Relaxed structures from a DFT study of CH2CC adsorbed on Si-terminated IrSi(011) (axes b < a < c)

They can include metastable forms and reference structures, such as a clean host or a free molecule. Learned potentials proposed many of the starting structures, and made any amorphous part.

A slab (C3H2Ir48Si48), relaxed in rev-vdW-DF2 with the first 48 atoms held:
101
Lattice="13.176 0 0 -5.5698 11.9409 0 0 0 25" pbc="T T F"
Si 6.923 2.416 6
Si -0.296 2.818 6
Si 2.237 5.401 6
Si 8.194 5.803 6
Si -2.449 8.386 6
Si 3.507 8.788 6
Si 6.04 11.371 6
Si -1.179 11.774 6
Ir 0.398 0.6 6.788
Ir 4.62 2.107 6.788
Ir 8.888 3.585 6.788
Ir -0.066 5.092 6.788
Ir 4.201 6.571 6.788
Ir 8.423 8.078 6.788
Ir -0.485 9.556 6.788
Ir 3.737 11.063 6.788
Ir 6.696 0.194 7.05
Ir 10.963 1.672 7.05
Ir 2.009 3.179 7.05
Ir 6.277 4.657 7.05
Ir -2.677 6.164 7.05
Ir 1.59 7.643 7.05
Ir 5.812 9.15 7.05
Ir -3.096 10.628 7.05
Si 2.703 0.961 7.837
Si 8.66 1.364 7.837
Si 11.193 3.947 7.837
Si 3.973 4.349 7.837
Si 6.506 6.932 7.837
Si -0.713 7.334 7.837
Si 1.82 9.917 7.837
Si 7.777 10.319 7.837
Si 12.434 0.724 8.916
Si 5.215 1.126 8.916
Si 7.747 3.709 8.916
Si 0.528 4.111 8.916
Si 3.061 6.694 8.916
Si 9.018 7.096 8.916
Si -1.625 9.68 8.916
Si 4.331 10.082 8.916
Ir 10.131 0.415 9.704
Ir 1.222 1.894 9.704
Ir 5.444 3.401 9.704
Ir 9.712 4.879 9.704
Ir 0.758 6.386 9.704
Ir 5.025 7.864 9.704
Ir -3.929 9.371 9.704
Ir 0.339 10.849 9.704
Ir 7.532 1.509 9.938
Ir -1.372 2.976 9.905
Ir 2.836 4.487 9.912
Ir 7.114 5.959 9.906
Ir -1.839 7.483 9.926
Ir 2.422 8.935 9.895
Ir 6.64 10.462 9.908
Ir -2.258 11.931 9.913
Si 3.513 2.269 10.735
Si 9.536 2.643 10.73
Si -1.176 5.258 10.747
Si 4.82 5.636 10.731
Si 7.308 8.243 10.73
Si 0.141 8.619 10.744
Si 2.643 11.21 10.723
Si -4.559 11.609 10.738
Si 0.119 2.14 11.879
Si 6.137 2.469 11.854
Si 8.6 5.134 11.882
Si 1.448 5.455 11.88
Si 3.889 8.108 11.873
Si -3.264 8.45 11.876
Si -0.759 11.044 11.899
Si 5.221 11.489 11.908
Ir 6.853 0.233 12.516
Ir 11.001 1.872 12.597
Ir 2.174 3.25 12.595
Ir 6.295 4.817 12.569
Ir -2.536 6.246 12.605
Ir 1.598 7.806 12.567
Ir 5.919 9.251 12.563
Ir -3.084 10.792 12.577
Ir 8.362 2.85 12.743
Ir 4.212 1.317 12.781
Ir -0.487 4.324 12.802
Ir 3.688 5.849 12.789
Ir 7.972 7.32 12.8
Ir -1.038 8.812 12.799
Ir 3.293 10.333 12.821
Ir 7.479 11.831 12.799
Si 1.866 1.038 13.403
Si 4.425 3.606 13.402
Si 10.33 4.03 13.419
Si -0.268 6.585 13.431
Si 5.647 7.022 13.394
Si 8.192 9.6 13.401
Si 9.177 0.73 13.626
Si 0.901 9.834 13.624
C 1.878 11.196 14.274
C 2.767 11.93 15.156
C 8.443 0.004 16.496
H 9.195 0.615 16.996
H 2.204 11.35 17.123

A slab (C3H2Ir48Si48), relaxed in rev-vdW-DF2 with the first 48 atoms held:
101
Lattice="13.176 0 0 -5.5698 11.9409 0 0 0 25" pbc="T T F"
Si 6.923 2.416 6
Si -0.296 2.818 6
Si 2.237 5.401 6
Si 8.194 5.803 6
Si -2.449 8.386 6
Si 3.507 8.788 6
Si 6.04 11.371 6
Si -1.179 11.774 6
Ir 0.398 0.6 6.788
Ir 4.62 2.107 6.788
Ir 8.888 3.585 6.788
Ir -0.066 5.092 6.788
Ir 4.201 6.571 6.788
Ir 8.423 8.078 6.788
Ir -0.485 9.556 6.788
Ir 3.737 11.063 6.788
Ir 6.696 0.194 7.05
Ir 10.963 1.672 7.05
Ir 2.009 3.179 7.05
Ir 6.277 4.657 7.05
Ir -2.677 6.164 7.05
Ir 1.59 7.643 7.05
Ir 5.812 9.15 7.05
Ir -3.096 10.628 7.05
Si 2.703 0.961 7.837
Si 8.66 1.364 7.837
Si 11.193 3.947 7.837
Si 3.973 4.349 7.837
Si 6.506 6.932 7.837
Si -0.713 7.334 7.837
Si 1.82 9.917 7.837
Si 7.777 10.319 7.837
Si 12.434 0.724 8.916
Si 5.215 1.126 8.916
Si 7.747 3.709 8.916
Si 0.528 4.111 8.916
Si 3.061 6.694 8.916
Si 9.018 7.096 8.916
Si -1.625 9.68 8.916
Si 4.331 10.082 8.916
Ir 10.131 0.415 9.704
Ir 1.222 1.894 9.704
Ir 5.444 3.401 9.704
Ir 9.712 4.879 9.704
Ir 0.758 6.386 9.704
Ir 5.025 7.864 9.704
Ir -3.929 9.371 9.704
Ir 0.339 10.849 9.704
Ir -1.369 2.982 9.937
Ir 2.834 4.485 9.905
Ir 7.115 5.959 9.91
Ir -1.852 7.475 9.905
Ir 2.43 8.959 9.931
Ir 6.635 10.459 9.913
Ir -2.264 11.926 9.912
Ir 7.543 1.53 9.959
Si 3.509 2.266 10.718
Si 9.509 2.683 10.707
Si -1.187 5.274 10.716
Si 4.819 5.627 10.725
Si 7.313 8.239 10.723
Si 0.13 8.616 10.732
Si 2.612 11.239 10.728
Si -4.562 11.602 10.725
Si 0.065 2.084 11.851
Si 6.094 2.43 11.878
Si 8.598 5.039 11.895
Si 1.439 5.453 11.874
Si 3.886 8.023 11.864
Si -3.279 8.428 11.87
Si -0.832 11.032 11.872
Si 5.166 11.405 11.9
Ir 10.919 1.806 12.487
Ir 2.122 3.221 12.546
Ir 6.266 4.763 12.545
Ir 6.779 0.204 12.571
Ir -2.549 6.225 12.557
Ir 1.572 7.772 12.584
Ir 5.93 9.185 12.556
Ir -3.137 10.763 12.574
Ir -0.507 4.273 12.737
Ir 3.26 10.188 12.75
Ir 4.146 1.293 12.771
Ir 3.669 5.806 12.787
Ir 7.968 7.249 12.767
Ir -1.049 8.792 12.771
Ir 7.432 11.791 12.763
Ir 8.324 2.775 12.88
Si 1.804 1.013 13.402
Si 4.371 3.568 13.402
Si -0.299 6.554 13.405
Si 5.646 6.969 13.399
Si 8.169 9.542 13.394
Si 0.9 9.948 13.424
Si 10.446 4.104 13.561
Si 8.844 0.352 13.692
C 9.828 1.757 14.246
C 9.427 3.062 14.747
C 8.082 3.279 15.145
H 7.73 4.296 15.316
H 7.516 2.476 15.625

A slab (C3H2Ir48Si48), relaxed in rev-vdW-DF2 with the first 48 atoms held:
101
Lattice="13.176 0 0 -5.5698 11.9409 0 0 0 25" pbc="T T F"
Si 6.923 2.416 6
Si -0.296 2.818 6
Si 2.237 5.401 6
Si 8.194 5.803 6
Si -2.449 8.386 6
Si 3.507 8.788 6
Si 6.04 11.371 6
Si -1.179 11.774 6
Ir 0.398 0.6 6.788
Ir 4.62 2.107 6.788
Ir 8.888 3.585 6.788
Ir -0.066 5.092 6.788
Ir 4.201 6.571 6.788
Ir 8.423 8.078 6.788
Ir -0.485 9.556 6.788
Ir 3.737 11.063 6.788
Ir 6.696 0.194 7.05
Ir 10.963 1.672 7.05
Ir 2.009 3.179 7.05
Ir 6.277 4.657 7.05
Ir -2.677 6.164 7.05
Ir 1.59 7.643 7.05
Ir 5.812 9.15 7.05
Ir -3.096 10.628 7.05
Si 2.703 0.961 7.837
Si 8.66 1.364 7.837
Si 11.193 3.947 7.837
Si 3.973 4.349 7.837
Si 6.506 6.932 7.837
Si -0.713 7.334 7.837
Si 1.82 9.917 7.837
Si 7.777 10.319 7.837
Si 12.434 0.724 8.916
Si 5.215 1.126 8.916
Si 7.747 3.709 8.916
Si 0.528 4.111 8.916
Si 3.061 6.694 8.916
Si 9.018 7.096 8.916
Si -1.625 9.68 8.916
Si 4.331 10.082 8.916
Ir 10.131 0.415 9.704
Ir 1.222 1.894 9.704
Ir 5.444 3.401 9.704
Ir 9.712 4.879 9.704
Ir 0.758 6.386 9.704
Ir 5.025 7.864 9.704
Ir -3.929 9.371 9.704
Ir 0.339 10.849 9.704
Ir 7.524 1.507 9.91
Ir -1.375 2.974 9.913
Ir 2.839 4.489 9.913
Ir 7.105 5.939 9.897
Ir -1.85 7.481 9.906
Ir 2.428 8.944 9.909
Ir 6.636 10.468 9.877
Ir -2.263 11.93 9.908
Si 9.51 2.644 10.745
Si -1.169 5.258 10.735
Si 7.319 8.244 10.665
Si 0.128 8.625 10.737
Si 2.626 11.229 10.727
Si 3.511 2.271 10.75
Si 4.812 5.638 10.762
Si -4.547 11.59 10.753
Si 0.116 2.14 11.892
Si 6.133 2.504 11.889
Si 8.592 5.103 11.868
Si 1.468 5.48 11.888
Si 3.94 8.087 11.926
Si -3.281 8.5 11.929
Si -0.791 11.106 11.885
Si 5.253 11.468 11.867
Ir 5.984 9.243 12.433
Ir -2.531 6.26 12.55
Ir 6.848 0.284 12.578
Ir 10.987 1.854 12.603
Ir 2.166 3.269 12.603
Ir 6.278 4.845 12.574
Ir 1.608 7.826 12.572
Ir -3.093 10.807 12.604
Ir 7.97 7.29 12.657
Ir 4.2 1.352 12.811
Ir 8.376 2.882 12.804
Ir -0.486 4.338 12.8
Ir 3.702 5.889 12.822
Ir -1.01 8.853 12.798
Ir 3.322 10.299 12.776
Ir 7.474 11.812 12.789
Si 9.102 0.637 13.409
Si 1.851 1.036 13.42
Si 4.421 3.639 13.433
Si 10.356 4.052 13.404
Si -0.276 6.622 13.394
Si 0.978 10.012 13.399
Si 5.702 7.029 13.637
Si 8.155 9.568 13.62
C 6.084 7.543 15.349
C 8.041 9.302 15.578
C 6.985 8.336 15.662
H -4.161 8.932 15.939
H 7.813 10.263 16.065

A slab (C3H2Ir48Si48), relaxed in rev-vdW-DF2 with the first 48 atoms held:
101
Lattice="13.176 0 0 -5.5698 11.9409 0 0 0 25" pbc="T T F"
Si 6.923 2.416 6
Si -0.296 2.818 6
Si 2.237 5.401 6
Si 8.194 5.803 6
Si -2.449 8.386 6
Si 3.507 8.788 6
Si 6.04 11.371 6
Si -1.179 11.774 6
Ir 0.398 0.6 6.788
Ir 4.62 2.107 6.788
Ir 8.888 3.585 6.788
Ir -0.066 5.092 6.788
Ir 4.201 6.571 6.788
Ir 8.423 8.078 6.788
Ir -0.485 9.556 6.788
Ir 3.737 11.063 6.788
Ir 6.696 0.194 7.05
Ir 10.963 1.672 7.05
Ir 2.009 3.179 7.05
Ir 6.277 4.657 7.05
Ir -2.677 6.164 7.05
Ir 1.59 7.643 7.05
Ir 5.812 9.15 7.05
Ir -3.096 10.628 7.05
Si 2.703 0.961 7.837
Si 8.66 1.364 7.837
Si 11.193 3.947 7.837
Si 3.973 4.349 7.837
Si 6.506 6.932 7.837
Si -0.713 7.334 7.837
Si 1.82 9.917 7.837
Si 7.777 10.319 7.837
Si 12.434 0.724 8.916
Si 5.215 1.126 8.916
Si 7.747 3.709 8.916
Si 0.528 4.111 8.916
Si 3.061 6.694 8.916
Si 9.018 7.096 8.916
Si -1.625 9.68 8.916
Si 4.331 10.082 8.916
Ir 10.131 0.415 9.704
Ir 1.222 1.894 9.704
Ir 5.444 3.401 9.704
Ir 9.712 4.879 9.704
Ir 0.758 6.386 9.704
Ir 5.025 7.864 9.704
Ir -3.929 9.371 9.704
Ir 0.339 10.849 9.704
Ir 7.519 1.5 9.915
Ir -1.373 2.976 9.912
Ir 7.128 5.969 9.907
Ir -1.855 7.466 9.903
Ir 6.642 10.46 9.906
Ir -2.261 11.937 9.916
Ir 2.871 4.534 9.995
Ir 2.413 8.937 9.981
Si 9.51 2.646 10.731
Si -1.185 5.254 10.732
Si 4.866 5.661 10.726
Si 7.309 8.252 10.742
Si 0.104 8.632 10.72
Si 2.623 11.241 10.735
Si -4.549 11.6 10.74
Si 3.506 2.273 10.757
Si 0.109 2.112 11.887
Si 6.118 2.478 11.882
Si 8.572 5.084 11.868
Si 1.389 5.455 11.853
Si 3.952 8.07 11.877
Si -3.219 8.462 11.876
Si -0.774 11.091 11.875
Si 5.259 11.422 11.881
Ir 6.249 4.824 12.538
Ir 6.848 0.279 12.595
Ir 10.973 1.825 12.577
Ir 2.137 3.232 12.616
Ir -2.553 6.229 12.566
Ir 5.974 9.204 12.587
Ir -3.072 10.78 12.591
Ir 4.195 1.326 12.805
Ir 8.36 2.852 12.781
Ir -0.513 4.309 12.795
Ir 3.612 5.799 12.779
Ir 8.014 7.273 12.761
Ir 1.638 7.766 12.85
Ir -0.969 8.832 12.802
Ir 3.311 10.269 12.761
Ir 7.491 11.802 12.791
Si 9.105 0.604 13.408
Si 1.851 1.028 13.42
Si 10.325 4.014 13.405
Si -0.361 6.579 13.422
Si 8.215 9.557 13.417
Si 0.961 10.044 13.431
Si 4.419 3.601 13.459
Si 5.789 6.978 13.608
C 2.685 7.138 14.368
C 3.755 6.728 14.913
C 5.103 6.859 15.425
H 5.514 5.957 15.902
H 5.254 7.75 16.052

A slab (C3H2Ir48Si48), relaxed in rev-vdW-DF2 with the first 48 atoms held:
101
Lattice="13.176 0 0 -5.5698 11.9409 0 0 0 25" pbc="T T F"
Si 6.923 2.416 6
Si -0.296 2.818 6
Si 2.237 5.401 6
Si 8.194 5.803 6
Si -2.449 8.386 6
Si 3.507 8.788 6
Si 6.04 11.371 6
Si -1.179 11.774 6
Ir 0.398 0.6 6.788
Ir 4.62 2.107 6.788
Ir 8.888 3.585 6.788
Ir -0.066 5.092 6.788
Ir 4.201 6.571 6.788
Ir 8.423 8.078 6.788
Ir -0.485 9.556 6.788
Ir 3.737 11.063 6.788
Ir 6.696 0.194 7.05
Ir 10.963 1.672 7.05
Ir 2.009 3.179 7.05
Ir 6.277 4.657 7.05
Ir -2.677 6.164 7.05
Ir 1.59 7.643 7.05
Ir 5.812 9.15 7.05
Ir -3.096 10.628 7.05
Si 2.703 0.961 7.837
Si 8.66 1.364 7.837
Si 11.193 3.947 7.837
Si 3.973 4.349 7.837
Si 6.506 6.932 7.837
Si -0.713 7.334 7.837
Si 1.82 9.917 7.837
Si 7.777 10.319 7.837
Si 12.434 0.724 8.916
Si 5.215 1.126 8.916
Si 7.747 3.709 8.916
Si 0.528 4.111 8.916
Si 3.061 6.694 8.916
Si 9.018 7.096 8.916
Si -1.625 9.68 8.916
Si 4.331 10.082 8.916
Ir 10.131 0.415 9.704
Ir 1.222 1.894 9.704
Ir 5.444 3.401 9.704
Ir 9.712 4.879 9.704
Ir 0.758 6.386 9.704
Ir 5.025 7.864 9.704
Ir -3.929 9.371 9.704
Ir 0.339 10.849 9.704
Ir 3.315 -0.001 9.91
Ir 7.533 1.514 9.921
Ir -1.367 2.98 9.913
Ir 7.118 5.964 9.918
Ir -1.845 7.469 9.907
Ir 2.43 8.953 9.914
Ir 6.641 10.46 9.912
Ir 2.841 4.496 9.989
Si 0.138 8.621 10.747
Si -4.55 11.613 10.731
Si 3.489 2.289 10.75
Si 9.52 2.652 10.752
Si -1.147 5.235 10.77
Si 4.851 5.64 10.757
Si 7.313 8.248 10.757
Si 2.634 11.233 10.752
Si 0.173 2.136 11.882
Si 6.156 2.54 11.883
Si 8.613 5.144 11.885
Si 1.469 5.533 11.882
Si 3.944 8.146 11.887
Si -3.219 8.46 11.871
Si -0.743 11.127 11.866
Si 5.276 11.478 11.881
Ir -2.481 6.261 12.546
Ir -3.058 10.79 12.531
Ir 6.865 0.332 12.6
Ir 11.027 1.88 12.584
Ir 6.323 4.85 12.638
Ir 1.634 7.859 12.606
Ir 5.995 9.27 12.621
Ir 2.12 3.318 12.743
Ir 4.181 1.358 12.759
Ir 8.404 2.897 12.826
Ir 3.712 5.887 12.792
Ir 8.028 7.327 12.811
Ir -0.98 8.89 12.812
Ir 3.338 10.337 12.822
Ir 7.526 11.854 12.778
Ir -0.471 4.423 13.109
Si 9.134 0.673 13.428
Si 4.444 3.629 13.442
Si 10.367 4.064 13.431
Si 5.68 7.052 13.417
Si 8.254 9.615 13.422
Si 1.001 10.058 13.412
Si -0.263 6.719 13.46
Si 1.954 0.906 13.648
C 0.597 3.521 14.467
C 1.419 2.75 15.037
C 1.888 1.461 15.498
H 2.886 1.453 15.958
H 1.154 0.933 16.122
